Relaxed point defects in V3Ta7O20 (Cmmm)

Each is one defect in a periodic cell, named by the atoms that it adds and removes. Nearby atoms may have rearranged, and its site needn't be the most stable one. Unless it was free, the lattice is the bulk crystal's, which may come from another functional.

One O vacancy (O79Ta28V12, net moment 2 μB), relaxed in r2SCAN:
119
Lattice="-6.7351 -6.7737 -0.0014 -10.101 3.3852 -0.0014 -20.2043 6.7696 -15.1696" pbc="T T T"
O -34.942 3.387 -15.169
V -30.305 3.391 -15.169
O -28.21 3.387 -15.159
O -25.671 3.383 -15.162
V -26.938 6.746 -15.167
O -22.302 6.77 -15.168
O -26.936 1.37 -13.587
O -30.304 1.989 -13.594
O -23.573 2.001 -13.579
Ta -26.935 3.326 -13.613
Ta -33.666 3.414 -13.634
O -30.303 4.763 -13.577
O -23.581 4.752 -13.586
O -26.941 5.375 -13.561
O -20.201 5.374 -13.624
Ta -23.576 6.719 -13.628
Ta -30.309 6.792 -13.636
O -26.928 8.148 -13.594
O -24.936 -0.039 -12.224
O -22.192 -0.012 -12.201
Ta -30.296 3.357 -12.233
O -28.31 3.377 -12.179
O -25.567 3.383 -12.189
O -21.583 3.384 -12.213
O -18.833 3.382 -12.2
Ta -26.944 6.787 -12.221
O -24.947 6.772 -12.2
O -22.201 6.753 -12.224
Ta -23.578 3.376 -12.127
Ta -20.201 6.709 -12.128
O -26.927 1.308 -10.742
O -20.214 -1.278 -10.616
V -23.573 -0.019 -10.62
O -20.186 1.291 -10.615
O -23.564 2.076 -10.634
O -16.826 2.059 -10.614
V -26.935 3.321 -10.559
V -20.212 3.401 -10.616
O -16.845 4.637 -10.599
O -23.583 4.679 -10.62
O -20.213 5.458 -10.639
V -23.566 6.779 -10.622
Ta -20.163 0.034 -9.171
Ta -26.937 0.119 -9.087
Ta -16.838 3.285 -9.148
Ta -23.601 3.375 -9.089
O -18.22 -0.094 -8.963
O -24.947 0.043 -9.028
O -22.193 -0.014 -9.021
O -21.581 3.36 -9.013
O -18.836 3.351 -9.029
O -14.834 3.401 -9.022
O -22.195 6.852 -9.02
O -25.56 3.284 -8.945
O -20.242 -1.318 -7.577
Ta -23.549 -0.05 -7.606
O -20.206 1.332 -7.584
O -13.454 1.423 -7.59
O -23.527 1.977 -7.568
O -16.824 2.122 -7.573
Ta -20.212 3.445 -7.597
Ta -13.476 3.444 -7.58
O -16.856 4.734 -7.589
O -20.205 5.4 -7.625
Ta -16.843 -0.468 -7.517
O -14.848 -3.337 -6.165
Ta -16.82 -3.201 -6.224
O -18.227 -0.052 -6.163
O -22.203 -0.014 -6.154
O -15.449 -0.05 -6.16
O -11.469 -0.007 -6.163
O -18.839 3.372 -6.154
O -12.086 3.468 -6.164
Ta -13.478 0.014 -6.075
O -14.835 3.41 -6.149
Ta -20.202 0.04 -5.979
Ta -16.848 3.331 -6.008
V -13.479 -3.39 -4.561
O -20.215 -1.265 -4.551
V -16.834 -0.009 -4.55
V -10.105 0.038 -4.562
O -16.831 2.091 -4.551
O -10.113 2.092 -4.561
V -13.46 3.404 -4.557
O -16.845 4.661 -4.564
O -16.832 -2.02 -4.472
O -13.458 -1.293 -4.533
O -20.207 1.31 -4.55
O -13.463 1.31 -4.543
Ta -10.104 3.355 -3.153
O -14.844 -3.404 -2.956
O -12.099 -3.389 -2.973
O -18.218 0.018 -2.973
O -15.458 0.022 -2.957
Ta -13.473 -0.002 -3.038
O -11.478 0.009 -2.962
O -8.727 0.007 -2.975
O -14.839 3.395 -2.973
O -12.098 3.39 -2.954
Ta -10.101 -3.38 -2.915
Ta -6.733 0.009 -2.931
O -10.106 -4.771 -1.576
Ta -13.48 -3.353 -1.555
O -16.838 -2.011 -1.59
O -10.11 -1.987 -1.584
O -13.471 -1.378 -1.59
O -6.738 -1.39 -1.6
Ta -10.103 0.081 -1.552
O -13.467 1.377 -1.578
O -6.73 1.385 -1.57
O -10.102 2.021 -1.578
Ta -6.737 -3.469 -1.541
Ta -3.359 -0.042 -1.547
V -6.735 -6.758 -0.008
O -12.193 -3.386 -0.006
V -3.371 -3.391 0
O -11.376 -0.008 -0.003
O -8.829 -0.012 -0.004
O -4.642 -0.008 -0.002
